Relaxed structures from a DFT study of these cases:
- Al vacancy in Al5Mo (R-3c)
- Mo vacancy in Al5Mo (R-3c)
- Al on Mo's site in Al5Mo (R-3c)
- Mo on Al's site in Al5Mo (R-3c)
- Mo on Al's site paired with interstitial Al in Al5Mo (R-3c)

They can include metastable forms and reference structures, such as a clean host or a free molecule. Learned potentials proposed many of the starting structures, and made any amorphous part.

A periodic cell (Al161Mo31), relaxed in r2SCAN:
192
Lattice="9.8071 5.6621 8.7374 -9.8071 5.6621 8.7374 0 -11.3243 8.7374" pbc="T T T"
Al -1.593 -0.065 2.204
Al 0.777 1.398 2.202
Al -0.008 -2.844 4.309
Al -2.449 1.41 4.323
Al 2.453 1.414 4.316
Mo -2.451 -1.416 4.368
Mo 2.449 -1.42 4.372
Al 0 -0.009 4.444
Mo -4.908 2.836 4.379
Mo -0.002 2.825 4.379
Al -3.215 0.007 6.55
Al 4.127 4.243 6.55
Al -0.794 -4.284 6.555
Al 1.599 -2.798 6.552
Al -0.849 -1.477 6.555
Al 4.058 -1.463 6.551
Al 1.685 -0.003 6.556
Al -5.745 1.463 6.556
Al -0.842 1.457 6.559
Al 4.06 1.46 6.554
Al -3.29 2.791 6.556
Al 1.606 2.787 6.556
Al -5.672 4.247 6.559
Al -0.771 4.248 6.556
Mo -0.006 -11.312 8.74
Al 0.051 -8.516 8.67
Al -2.451 -7.078 8.738
Mo 2.439 -7.077 8.734
Al -2.456 -4.192 8.67
Al 2.458 -4.243 8.679
Mo -0.007 -2.843 8.74
Al -4.901 -0.002 8.677
Al 0 -0.005 8.677
Al 4.904 -0.001 8.675
Mo -7.355 1.415 8.737
Mo -2.45 1.41 8.744
Mo 2.452 1.415 8.737
Mo 7.355 1.421 8.73
Al -7.359 4.249 8.677
Al -2.451 4.247 8.681
Al 2.453 4.25 8.677
Al 7.356 4.239 8.679
Mo -4.908 5.664 8.744
Mo 0.005 5.665 8.744
Al 0.045 -5.63 8.803
Al -2.452 -1.408 8.795
Al 2.451 -1.419 8.797
Al -4.902 2.83 8.799
Al 0.001 2.832 8.799
Al 4.904 2.836 8.797
Al -1.603 -8.459 10.938
Al 3.28 -8.446 10.922
Al -4.072 -7.122 10.939
Al 0.797 -7.116 10.919
Al -1.679 -5.653 10.939
Al 3.2 -5.665 10.919
Al -4.042 -4.245 10.919
Al 0.854 -4.179 10.942
Al -6.501 -2.89 10.919
Al -1.599 -2.858 10.94
Al 3.302 -2.874 10.924
Al -4.132 -1.43 10.922
Al 0.777 -1.412 10.924
Al 5.676 -1.417 10.918
Al -6.51 0.042 10.918
Al -1.606 0.045 10.927
Al 3.298 0.044 10.918
Al -4.06 1.367 10.922
Al 0.844 1.371 10.919
Al 5.746 1.374 10.915
Al -6.59 2.83 10.919
Al -1.686 2.831 10.923
Al 3.219 2.834 10.918
Al 8.119 2.824 10.924
Al -8.966 4.28 10.924
Al -4.06 4.292 10.923
Al 0.847 4.294 10.922
Al 5.753 4.308 10.919
Al -6.512 5.615 10.927
Al -1.608 5.617 10.923
Al 3.305 5.629 10.922
Al -4.141 7.079 10.922
Al 0.764 7.079 10.927
Al 4.896 -5.667 13.03
Al -7.347 -1.42 13.03
Al 2.467 -1.416 13.046
Al -4.903 2.829 13.045
Al 0.002 2.832 13.045
Al 4.904 2.84 13.03
Al -2.453 7.078 13.045
Mo 4.898 -8.493 13.102
Al -2.451 -7.078 13.146
Al -4.909 -5.662 13.06
Al 0.003 -5.657 13.061
Mo -7.355 -4.247 13.105
Mo -2.445 -4.245 13.116
Mo 2.452 -4.247 13.105
Al -2.451 -1.414 13.054
Al 7.356 -1.415 13.066
Mo -4.901 -0.005 13.102
Mo 0.006 0 13.109
Mo 4.906 0.006 13.095
Mo -2.451 4.247 13.106
Mo 2.455 4.251 13.102
Al 2.45 7.077 13.054
Al 2.437 -7.077 13.165
Al -4.896 -2.845 13.165
Al 0.009 -2.827 13.181
Al 4.901 -2.836 13.151
Al -7.353 1.416 13.158
Al -2.45 1.415 13.167
Al 2.451 1.417 13.158
Al 7.353 1.42 13.151
Al -4.904 5.661 13.167
Al 0 5.664 13.167
Al 4.912 5.675 13.165
Al -8.209 -5.604 15.292
Al -3.292 -5.623 15.294
Al 1.602 -5.619 15.287
Al 6.503 -5.635 15.272
Al -5.741 -4.296 15.287
Al -0.841 -4.29 15.296
Al 4.05 -4.315 15.269
Al 8.947 -4.248 15.292
Al -8.095 -2.828 15.269
Al -3.216 -2.834 15.293
Al 1.704 -2.829 15.292
Al 6.584 -2.84 15.273
Al -5.738 -1.379 15.287
Al -0.839 -1.37 15.294
Al 4.107 -1.377 15.292
Al 8.976 -1.372 15.273
Al -8.178 -0.044 15.272
Al -3.294 -0.045 15.292
Al 1.624 -0.047 15.289
Al 6.508 -0.035 15.273
Al -5.667 1.414 15.284
Al -0.761 1.414 15.289
Al 4.127 1.433 15.272
Al -3.295 2.876 15.288
Al 1.61 2.878 15.284
Al 6.498 2.896 15.269
Al -0.843 4.201 15.288
Al 4.063 4.213 15.287
Al -3.216 5.662 15.288
Al 1.687 5.663 15.292
Al -0.843 7.127 15.289
Al -3.297 8.448 15.284
Al 1.607 8.451 15.294
Al 4.859 -2.863 17.408
Al -4.907 -2.832 17.415
Al 0.005 -2.829 17.414
Al -2.45 1.416 17.413
Al 2.446 1.419 17.416
Al -0.001 5.663 17.413
Mo 4.911 -5.651 17.471
Al 2.446 -4.251 17.532
Al 7.361 -4.302 17.541
Al -7.348 -4.25 17.532
Al -2.452 -4.247 17.536
Mo -2.451 -1.416 17.474
Mo 2.466 -1.416 17.478
Al -4.907 -0.002 17.535
Al 0.004 0.001 17.534
Al 4.854 0.023 17.541
Mo -4.908 2.828 17.468
Mo 0.006 2.829 17.468
Mo 4.91 2.819 17.471
Al -2.451 4.247 17.53
Al 2.456 4.244 17.535
Al -0.002 8.496 17.534
Al 5.698 -4.21 19.656
Al -1.609 -2.786 19.657
Al 3.275 -2.788 19.677
Al -4.064 -1.461 19.655
Al 0.835 -1.453 19.662
Al -1.687 0.002 19.655
Al 3.192 -0.003 19.679
Al -4.062 1.458 19.652
Al 0.838 1.465 19.661
Al -1.611 2.792 19.655
Al 0.769 4.246 19.652
Al -1.613 5.702 19.655
Al 0.842 7.031 19.655
Mo -0.002 -2.826 21.846
Al -0.007 0.013 21.784
Mo -2.458 1.414 21.833
Mo 0.005 5.657 21.833
Al -2.452 -1.417 21.895
Al 2.444 -1.411 21.918
Al 0.006 2.831 21.888
Al -0.771 -1.401 24.027

A periodic cell (Al159Mo33), relaxed in r2SCAN:
192
Lattice="9.8071 5.6621 8.7374 -9.8071 5.6621 8.7374 0 -11.3243 8.7374" pbc="T T T"
Al 0.84 -1.366 2.18
Al -1.608 -0.016 2.182
Al 0.001 -2.828 4.303
Al -2.459 1.431 4.313
Al 2.452 1.415 4.303
Mo -2.451 -1.4 4.364
Mo 2.45 -1.414 4.369
Al 0.002 -0.002 4.425
Mo 0.032 2.815 4.353
Mo 4.903 2.832 4.372
Al -0.843 -1.455 6.55
Al -5.73 1.467 6.545
Al 1.596 2.797 6.545
Al 1.605 -5.71 6.553
Al -0.769 -4.248 6.551
Al -3.287 -2.779 6.551
Al 1.607 -2.786 6.55
Al 4.058 -1.462 6.554
Al -3.218 0.016 6.556
Al 1.677 0.003 6.552
Al -0.841 1.464 6.562
Al 4.06 1.462 6.554
Al -3.276 2.801 6.551
Al 6.512 2.791 6.556
Al -5.666 4.243 6.562
Al -0.012 -8.491 8.679
Mo 2.449 -7.08 8.732
Al -2.447 -4.259 8.679
Al 2.438 -4.252 8.675
Mo -4.9 -2.833 8.732
Mo -0.002 -2.828 8.728
Mo 4.899 -2.833 8.74
Al -4.896 0.001 8.675
Al -0.003 -0.001 8.678
Al 4.901 0.003 8.675
Mo -7.345 1.419 8.731
Mo -2.448 1.413 8.748
Mo 2.444 1.423 8.731
Mo 7.357 1.42 8.74
Al -7.354 4.25 8.678
Al -2.451 4.247 8.709
Al 2.448 4.252 8.675
Al 7.358 4.261 8.675
Mo -4.907 5.661 8.748
Mo 0.001 5.666 8.748
Al -0.022 -5.668 8.809
Al -2.451 -1.414 8.794
Al 2.447 -1.416 8.796
Al -4.886 2.836 8.791
Al -0.012 2.843 8.791
Al 4.902 2.836 8.798
Al 0.754 -9.905 10.91
Al 0.857 -7.13 10.907
Al 3.217 -5.666 10.918
Al -4.06 -4.187 10.907
Al 0.818 -4.216 10.919
Al -6.508 -2.874 10.918
Al -1.606 -2.888 10.91
Al 3.283 -2.882 10.921
Al -4.127 -1.412 10.917
Al 0.763 -1.421 10.918
Al 5.664 -1.417 10.92
Al -6.507 0.045 10.919
Al -1.612 0.039 10.921
Al 3.291 0.046 10.918
Al 8.2 0.051 10.92
Al -8.96 1.374 10.918
Al -4.061 1.373 10.924
Al 0.836 1.371 10.919
Al 5.745 1.372 10.919
Al -6.585 2.837 10.919
Al -1.685 2.829 10.927
Al 3.215 2.835 10.919
Al 8.122 2.844 10.921
Al -4.062 4.291 10.927
Al 0.842 4.289 10.924
Al 5.743 4.294 10.918
Al -6.515 5.624 10.921
Al -1.607 5.619 10.927
Al 3.287 5.625 10.917
Al -4.135 7.078 10.924
Al 0.773 7.077 10.921
Al -1.648 -8.405 10.966
Al -4.003 -7.11 10.966
Al -1.704 -5.718 10.966
Al 4.903 -5.663 13.043
Al -7.354 -1.416 13.043
Al -2.451 -1.415 13.041
Al 2.45 -1.417 13.041
Al 7.356 -1.416 13.038
Al -4.905 2.831 13.046
Al 0.002 2.83 13.045
Al 4.903 2.832 13.043
Al -2.451 7.079 13.045
Al 2.452 7.078 13.041
Al -4.887 -5.663 13.051
Al -0.009 -5.676 13.051
Mo -7.342 -4.254 13.101
Mo 2.439 -4.254 13.101
Mo -2.454 -4.211 13.09
Mo -9.804 0.003 13.101
Mo -4.904 -0.001 13.109
Mo 0 -0.002 13.106
Mo 4.899 0.001 13.101
Mo -2.451 4.247 13.111
Mo 2.453 4.247 13.109
Mo 0.003 8.494 13.107
Mo 4.874 8.474 13.09
Mo -2.452 -7.078 13.244
Al 2.458 -7.079 13.165
Al -4.905 -2.825 13.165
Al 0.001 -2.829 13.163
Al 4.897 -2.834 13.166
Al -7.355 1.415 13.166
Al -2.451 1.411 13.171
Al 2.453 1.416 13.166
Al 7.356 1.423 13.166
Al -4.908 5.664 13.171
Al 0.004 5.665 13.171
Al 4.9 5.657 13.165
Al -0.787 -7.069 15.288
Al 4.132 -7.074 15.291
Al -8.194 -5.62 15.287
Al -3.291 -5.641 15.289
Al 1.595 -5.626 15.294
Al 6.512 -5.612 15.29
Al -5.732 -4.299 15.294
Al -0.847 -4.292 15.299
Al 4.05 -4.289 15.288
Al 8.965 -4.287 15.289
Al -8.117 -2.841 15.288
Al -3.22 -2.848 15.282
Al 1.682 -2.834 15.287
Al 6.585 -2.832 15.278
Al -5.746 -1.378 15.291
Al -0.841 -1.38 15.289
Al 4.064 -1.373 15.289
Al 8.967 -1.375 15.278
Al -3.295 -0.046 15.291
Al 1.609 -0.047 15.288
Al 6.515 -0.04 15.278
Al -5.672 1.413 15.293
Al -0.763 1.414 15.292
Al 4.143 1.414 15.29
Al -3.297 2.874 15.291
Al 1.613 2.874 15.293
Al -0.84 4.2 15.291
Al 4.067 4.206 15.291
Al -3.217 5.665 15.291
Al 1.688 5.662 15.291
Al -0.843 7.125 15.292
Al 1.616 8.455 15.289
Al -4.906 -2.837 17.413
Al 0.003 -2.834 17.415
Al 4.912 -2.822 17.416
Mo 7.356 -1.416 17.435
Al -2.452 1.412 17.413
Al 2.463 1.406 17.412
Al 0.004 5.663 17.413
Mo 4.904 -5.658 17.47
Al -2.456 -4.263 17.528
Al -7.354 -4.248 17.532
Al 2.45 -4.248 17.532
Al 7.362 -4.225 17.547
Mo -2.454 -1.426 17.468
Mo 2.45 -1.419 17.465
Al -4.907 -0.004 17.535
Al 0.003 -0.004 17.534
Al 4.92 -0.017 17.547
Mo 0.004 2.828 17.477
Al -2.451 4.247 17.538
Al 2.458 4.246 17.535
Al 0.003 8.498 17.534
Al 5.656 -4.254 19.644
Al 3.304 -2.778 19.647
Al -6.514 -2.798 19.654
Al -1.605 -2.793 19.656
Al -4.062 -1.465 19.657
Al 0.85 -1.46 19.655
Al -1.685 -0.004 19.655
Al 3.243 -0.015 19.657
Al -4.06 1.458 19.656
Al 0.855 1.453 19.658
Al -1.604 2.782 19.657
Al 0.768 4.248 19.656
Al 0.003 -0.002 21.778
Mo -2.45 1.411 21.839
Al -2.452 -1.415 21.903
Al 2.45 -1.415 21.9
Al 0.006 2.827 21.903
Al -0.764 -1.414 24.025
Mo 0.004 0.001 26.203

A periodic cell (Al159Mo33), relaxed in r2SCAN:
192
Lattice="9.8071 5.6621 8.7374 -9.8071 5.6621 8.7374 0 -11.3243 8.7374" pbc="T T T"
Al 0.777 1.411 2.179
Al 0.002 -2.837 4.298
Al -2.459 1.41 4.277
Al 2.462 1.404 4.296
Mo 2.448 -1.419 4.37
Al 0.005 -0.01 4.42
Mo 4.898 2.831 4.371
Al -0.768 -4.254 6.548
Al 1.611 -2.792 6.549
Al -0.854 -1.458 6.539
Al -3.236 -0.032 6.509
Al 1.695 -0.012 6.538
Al -5.731 1.447 6.548
Al -0.843 1.439 6.517
Al -3.298 2.786 6.527
Al 1.601 2.773 6.549
Al 4.059 1.455 6.555
Al 6.504 2.806 6.563
Al -0.785 4.211 6.558
Al 4.121 4.238 6.562
Al 0.005 -0.019 8.637
Mo -2.482 1.327 8.59
Al 0.007 -8.495 8.671
Al 2.45 -4.251 8.674
Al -2.456 -4.245 8.671
Mo -0.003 -2.848 8.724
Al -4.888 0.011 8.669
Al 4.891 -0.003 8.683
Mo 2.467 1.398 8.721
Al -7.344 4.241 8.674
Al -2.446 4.153 8.737
Al 2.417 4.223 8.684
Al 7.35 4.25 8.678
Mo -4.893 5.645 8.736
Mo 4.883 5.662 8.741
Al -0.001 -5.664 8.797
Mo 4.899 -2.837 8.75
Al -2.456 -1.418 8.78
Al 2.453 -1.425 8.794
Mo 7.354 1.429 8.753
Al -4.905 2.813 8.784
Al -0.017 2.759 8.774
Al 4.892 2.83 8.803
Mo -0.017 5.633 8.754
Al -1.606 -8.446 10.911
Al 0.844 -7.122 10.918
Al -1.687 -5.655 10.916
Al 3.218 -5.666 10.921
Al -4.059 -4.188 10.919
Al 0.831 -4.197 10.924
Al 5.745 -4.206 10.926
Al -6.507 -2.867 10.923
Al -1.615 -2.864 10.911
Al 3.284 -2.875 10.924
Al -4.116 -1.374 10.908
Al 0.745 -1.389 10.9
Al 5.654 -1.416 10.931
Al 8.204 0.049 10.93
Al -6.48 0.066 10.918
Al -1.601 0.115 10.858
Al 3.269 0.05 10.917
Al -8.948 1.375 10.924
Al -3.953 1.446 10.903
Al 0.812 1.403 10.88
Al 5.736 1.372 10.925
Al -6.544 2.831 10.921
Mo -1.511 2.83 10.918
Al 3.204 2.831 10.921
Al 8.119 2.831 10.921
Al -3.952 4.215 10.939
Al -8.948 4.287 10.918
Al 5.736 4.29 10.917
Al -6.479 5.596 10.924
Al 3.269 5.612 10.925
Al 8.203 5.613 10.912
Al -4.116 7.035 10.934
Al 0.745 7.051 10.942
Al 0.812 4.259 10.962
Al -1.601 5.546 10.984
Al -4.897 -5.655 13.04
Al -0.005 -5.666 13.046
Al 4.897 -5.668 13.046
Al -7.341 -1.405 13.041
Al -2.446 -1.37 13.023
Al 2.428 -1.409 13.037
Al 7.349 -1.416 13.046
Al 4.892 2.832 13.039
Al 2.453 7.087 13.047
Mo 0.002 -8.5 13.091
Mo -7.353 -4.243 13.105
Mo -2.449 -4.236 13.102
Mo 2.443 -4.248 13.106
Mo 7.35 -4.246 13.109
Mo -9.803 -0.002 13.107
Mo -4.893 0.017 13.106
Mo -0.017 0.029 13.088
Mo 4.883 0 13.101
Al -2.445 1.511 13.104
Al -4.906 2.849 13.059
Al -0.02 2.904 13.066
Mo 7.353 4.233 13.089
Mo 2.467 4.264 13.121
Al -2.457 7.08 13.062
Al -2.448 -7.076 13.167
Al 2.447 -7.086 13.166
Al -4.887 -2.814 13.164
Al -0.01 -2.819 13.158
Al 4.891 -2.833 13.172
Al -7.344 1.421 13.168
Al 2.417 1.44 13.157
Al 7.35 1.412 13.164
Al -4.888 5.651 13.172
Al 0.005 5.681 13.205
Al 4.891 5.665 13.159
Mo -2.483 4.336 13.252
Al -5.669 -7.077 15.282
Al -8.193 -5.616 15.29
Al -3.273 -5.638 15.305
Al 1.593 -5.63 15.294
Al 6.5 -5.617 15.292
Al -5.728 -4.292 15.285
Al -0.839 -4.299 15.289
Al 4.043 -4.295 15.293
Al 8.96 -4.29 15.29
Al -8.105 -2.831 15.29
Al -3.206 -2.831 15.29
Al 1.673 -2.831 15.29
Al 6.582 -2.831 15.289
Al -5.728 -1.37 15.294
Al -0.84 -1.363 15.29
Al 4.043 -1.367 15.286
Al 8.96 -1.372 15.289
Al -8.193 -0.046 15.289
Al -3.273 -0.024 15.274
Al 1.593 -0.032 15.286
Al 6.5 -0.046 15.287
Al -5.669 1.415 15.297
Al 4.121 1.424 15.28
Al -0.785 1.451 15.283
Al -3.298 2.876 15.315
Al 1.6 2.889 15.292
Al 6.504 2.856 15.279
Al -5.731 4.215 15.294
Al -0.844 4.223 15.324
Al 4.059 4.207 15.287
Al -3.237 5.694 15.333
Al 1.695 5.674 15.304
Al -0.854 7.12 15.302
Al 1.611 8.454 15.293
Al -4.887 -2.849 17.416
Al -0.01 -2.843 17.421
Al 4.891 -2.829 17.407
Al -2.448 1.414 17.412
Al 2.447 1.424 17.413
Al 0.005 5.672 17.421
Mo -9.803 -5.66 17.473
Al -7.341 -4.257 17.538
Al 2.428 -4.253 17.542
Al 7.349 -4.246 17.533
Mo -7.353 -1.419 17.474
Mo -2.449 -1.426 17.477
Mo 2.443 -1.414 17.473
Mo 7.35 -1.416 17.47
Al -4.897 -0.008 17.539
Al -0.005 0.004 17.534
Al 4.897 0.006 17.532
Mo 0.002 2.838 17.488
Mo 4.899 2.831 17.471
Al 2.462 4.258 17.546
Mo 2.448 7.081 17.472
Al 0.002 8.499 17.543
Al -2.446 -4.292 17.557
Al -2.459 4.253 17.565
Al 5.654 -4.246 19.648
Al -6.506 -2.795 19.656
Al -1.615 -2.799 19.668
Al 3.283 -2.787 19.655
Al -4.059 -1.474 19.66
Al 0.831 -1.466 19.655
Al 5.745 -1.456 19.653
Al -1.687 -0.008 19.663
Al 3.218 0.004 19.658
Al 0.844 1.459 19.66
Al -1.606 2.784 19.668
Al 0.778 4.251 19.663
Mo 4.899 -2.826 21.829
Al -0.001 0.002 21.782
Mo -0.003 -2.814 21.855
Al -2.456 -1.418 21.908
Al 2.45 -1.412 21.905
Al 0.007 2.834 21.907
Al -0.768 -1.408 24.031

A periodic cell (Al160Mo33), relaxed in r2SCAN:
193
Lattice="9.8071 5.6621 8.7374 -9.8071 5.6621 8.7374 0 -11.3243 8.7374" pbc="T T T"
Al 0.837 -1.358 2.176
Al -0.007 -2.824 4.3
Al -2.452 1.404 4.279
Al 2.455 1.41 4.298
Mo 2.422 -1.396 4.372
Al 0 0 4.419
Al -0.772 -4.24 6.544
Al 1.612 -2.774 6.55
Al -3.21 -0.015 6.521
Al -0.821 1.449 6.511
Al -5.731 1.465 6.54
Al -3.288 2.779 6.505
Al 1.644 2.781 6.522
Al -0.765 4.218 6.529
Al 1.579 -5.7 6.56
Al -3.285 -2.788 6.554
Al -0.842 -1.446 6.551
Al 4.067 -1.417 6.585
Al 1.685 -0.001 6.554
Al 4.06 1.474 6.572
Al 6.498 2.828 6.576
Al -4.902 -0.019 8.616
Mo -2.42 1.403 8.619
Al -2.475 4.31 8.626
Mo 0.002 -11.315 8.731
Al -0.012 -8.492 8.68
Mo 2.431 -7.079 8.742
Al -2.454 -4.248 8.666
Al 2.435 -4.239 8.683
Mo -4.891 -2.82 8.735
Mo 0.01 -2.841 8.721
Al -0.003 -0.006 8.678
Al 4.889 0.004 8.705
Mo -7.347 1.427 8.734
Mo 2.477 1.401 8.734
Al 0.116 2.797 8.682
Al -4.915 2.889 8.721
Al 2.46 4.237 8.686
Al -7.364 4.269 8.668
Al 7.353 4.256 8.685
Mo 4.894 5.666 8.742
Al -0.009 -5.662 8.794
Al -2.421 -1.388 8.824
Al 2.456 -1.418 8.808
Mo 7.355 1.442 8.757
Al 4.898 2.839 8.812
Mo -0.011 5.616 8.767
Mo -1.533 2.984 10.559
Al -4.191 1.392 10.699
Al 0.774 -9.91 10.917
Al -1.61 -8.461 10.904
Al 0.831 -7.131 10.915
Al -1.682 -5.685 10.913
Al -4.051 -4.195 10.916
Al 0.853 -4.209 10.92
Al -1.575 -2.935 10.868
Al 3.303 -2.889 10.914
Al -4.146 -1.375 10.899
Al 0.725 -1.391 10.909
Al 5.658 -1.415 10.919
Al 8.195 0.047 10.919
Al -6.529 0.051 10.931
Al 3.255 0.053 10.936
Al 0.771 1.407 10.894
Al 5.735 1.372 10.927
Al 3.2 2.824 10.931
Al 8.115 2.834 10.921
Al -6.613 2.865 10.876
Al -3.938 4.24 10.925
Al 0.833 4.278 10.948
Al 5.738 4.29 10.923
Al -6.482 5.609 10.925
Al 3.284 5.616 10.927
Al 8.198 5.618 10.91
Al -4.114 7.055 10.939
Al 0.783 7.071 10.937
Al 3.182 -5.682 10.959
Al -1.588 5.635 10.987
Al -1.67 0.218 11.061
Al -2.833 2.27 12.511
Al -4.907 -5.667 13.032
Al 0.007 -5.677 13.046
Al -2.473 -1.709 12.967
Al -7.372 -1.414 13.035
Al 2.472 -1.445 13.038
Al 7.351 -1.413 13.038
Al 4.9 2.83 13.04
Al -0.155 2.86 12.979
Al 2.467 7.095 13.05
Mo -4.899 -8.484 13.09
Mo -0.001 -8.501 13.083
Mo 4.888 -8.468 13.116
Al -2.445 -7.097 13.139
Al 4.903 -5.655 13.051
Mo -2.445 -4.294 13.108
Mo 2.457 -4.257 13.114
Mo -7.348 -4.23 13.103
Mo 7.357 -4.24 13.101
Mo -9.798 0.005 13.1
Mo 4.897 -0.001 13.104
Mo -4.803 0.057 13.115
Al -5.144 2.933 13.067
Mo 7.359 4.241 13.096
Mo 2.478 4.276 13.109
Al -2.463 7.168 13.068
Al 2.446 -7.082 13.164
Al 0.039 -2.862 13.167
Al -4.924 -2.843 13.165
Al 4.907 -2.838 13.16
Mo 0.104 -0.079 13.156
Al -7.386 1.407 13.164
Al 2.411 1.45 13.167
Al 7.351 1.415 13.162
Al -4.896 5.719 13.191
Al 0.037 5.697 13.192
Al 4.903 5.671 13.153
Mo -2.458 4.529 13.255
Al -2.21 0.519 13.873
Al -3.279 2.831 15.196
Al -5.688 -7.066 15.266
Al 4.128 -7.065 15.296
Al -3.311 -5.651 15.265
Al 1.607 -5.628 15.301
Al 6.504 -5.608 15.293
Al -5.762 -4.3 15.298
Al -0.826 -4.323 15.306
Al 4.054 -4.287 15.296
Al 8.953 -4.29 15.287
Al -3.219 -2.957 15.335
Al -8.168 -2.853 15.296
Al 1.679 -2.834 15.299
Al 6.589 -2.827 15.284
Al -5.882 -1.418 15.258
Al -0.872 -1.369 15.328
Al 4.086 -1.385 15.293
Al 8.956 -1.368 15.284
Al 1.681 -0.082 15.297
Al 6.511 -0.043 15.282
Al -5.685 1.409 15.307
Al 4.145 1.422 15.282
Al 1.66 2.942 15.275
Al -0.824 4.236 15.304
Al 4.083 4.204 15.265
Al 1.709 5.689 15.3
Al -0.869 7.109 15.284
Al 1.605 8.454 15.293
Al -0.525 1.495 15.363
Al -3.261 5.716 15.371
Al -3.595 -0.333 15.578
Al 0.012 -2.858 17.424
Al -4.911 -2.816 17.428
Al 4.904 -2.834 17.414
Al -2.428 1.385 17.354
Al 2.461 1.429 17.405
Al 0.007 5.686 17.41
Mo -4.912 -5.65 17.47
Al 2.446 -4.255 17.539
Al -7.358 -4.247 17.54
Al 7.349 -4.246 17.525
Mo -2.432 -1.473 17.54
Mo 2.467 -1.421 17.481
Mo 7.355 -1.417 17.464
Al 4.907 0.006 17.53
Mo -4.878 2.821 17.461
Mo 0.031 2.86 17.494
Al -2.451 4.235 17.537
Al 2.467 4.267 17.535
Al -0.002 8.506 17.532
Al -2.439 -4.265 17.57
Al -5.001 0.006 17.64
Al 0.021 -0.021 17.552
Al 5.662 -4.247 19.649
Al 5.748 -1.458 19.646
Al -1.611 2.78 19.645
Al 3.298 2.79 19.647
Al 0.832 7.046 19.646
Al -6.514 -2.796 19.66
Al -1.587 -2.79 19.679
Al 3.298 -2.786 19.655
Al -4.048 -1.477 19.684
Al 0.847 -1.465 19.66
Al -1.68 0.003 19.662
Al 3.221 0.007 19.652
Al -4.04 1.462 19.655
Al 0.851 1.468 19.66
Al 0.762 4.26 19.653
Al 0.003 0.008 21.781
Mo 0.014 -2.797 21.855
Al -2.448 -1.391 21.916
Al 2.449 -1.41 21.896
Al -0.009 2.836 21.894
Al -0.766 -1.409 24.035
Al 1.6 0.043 24.016
